Relaxed crystal structures

Li7Ge2 (Cmmm), relaxed in r2SCAN:
{"group": "Cmmm", "cell": {"a": 9.166, "b": 13.172, "c": 4.475}, "sites": [["Li", "2a", 0, 0, 0], ["Li", "2c", 0.5, 0, 0.5], ["Li", "4g", 0.3399, 0, 0], ["Li", "4j", 0, 0.1722, 0.5], ["Li", "8p", 0.1831, 0.1609, 0], ["Li", "8q", 0.1574, 0.3423, 0.5], ["Ge", "4h", 0.154, 0, 0.5], ["Ge", "4i", 0, 0.3203, 0]]}

Li15Ge4 (I-43d), relaxed in r2SCAN:
{"group": "I-43d", "cell": {"a": 10.673}, "sites": [["Li", "12a", 0.375, 0, 0.25], ["Li", "48e", 0.1239, 0.1526, 0.9628], ["Ge", "16c", 0.2082, 0.2082, 0.2082]]}

LiGe (I41/a), relaxed in r2SCAN:
{"group": "I4_1/a", "origin": 2, "cell": {"a": 9.737, "c": 5.761}, "sites": [["Li", "16f", 0.0796, 0.8849, 0.0718], ["Ge", "16f", 0.1073, 0.9485, 0.6089]]}

Li3Ge (Fm-3m), relaxed in PBEsol:
{"group": "Fm-3m", "cell": {"a": 6.16}, "sites": [["Ge", "4a", 0, 0, 0], ["Li", "4b", 0.5, 0.5, 0.5], ["Li", "8c", 0.25, 0.25, 0.25]]}

Li3Ge (P63/mmc), relaxed in r2SCAN:
{"group": "P6_3/mmc", "cell": {"a": 4.415, "c": 8.062}, "sites": [["Ge", "2c", "1/3", "2/3", 0.25], ["Li", "2b", 0, 0, 0.25], ["Li", "4f", "1/3", "2/3", 0.5824]]}

Li3Ge (R-3m), relaxed in r2SCAN:
{"group": "R-3m", "cell": {"a": 4.423, "c": 42.429}, "sites": [["Ge", "6c", 0, 0, 0.0295], ["Li", "6c", 0, 0, 0.0934], ["Li", "6c", 0, 0, 0.1532], ["Ge", "6c", 0, 0, 0.2166], ["Li", "6c", 0, 0, 0.2785], ["Li", "6c", 0, 0, 0.3403], ["Li", "6c", 0, 0, 0.4036], ["Li", "6c", 0, 0, 0.4637]]}

Li3Ge (R3m), relaxed in r2SCAN:
{"group": "R3m", "cell": {"a": 4.426, "c": 42.592}, "sites": [["Ge", "3a", 0, 0, 0], ["Ge", "3a", 0, 0, 0.0596], ["Li", "3a", 0, 0, 0.1241], ["Li", "3a", 0, 0, 0.1839], ["Ge", "3a", 0, 0, 0.2464], ["Li", "3a", 0, 0, 0.3075], ["Li", "3a", 0, 0, 0.3681], ["Li", "3a", 0, 0, 0.4284], ["Ge", "3a", 0, 0, 0.4896], ["Li", "3a", 0, 0, 0.5546], ["Li", "3a", 0, 0, 0.6157], ["Li", "3a", 0, 0, 0.683], ["Li", "3a", 0, 0, 0.7451], ["Li", "3a", 0, 0, 0.8146], ["Li", "3a", 0, 0, 0.8769], ["Li", "3a", 0, 0, 0.9359]]}

Li3Ge (R-3m), relaxed in r2SCAN:
{"group": "R-3m", "cell": {"a": 4.427, "c": 21.353}, "sites": [["Ge", "6c", 0, 0, 0.065], ["Li", "6c", 0, 0, 0.1957], ["Li", "6c", 0, 0, 0.3144], ["Li", "6c", 0, 0, 0.4322]]}
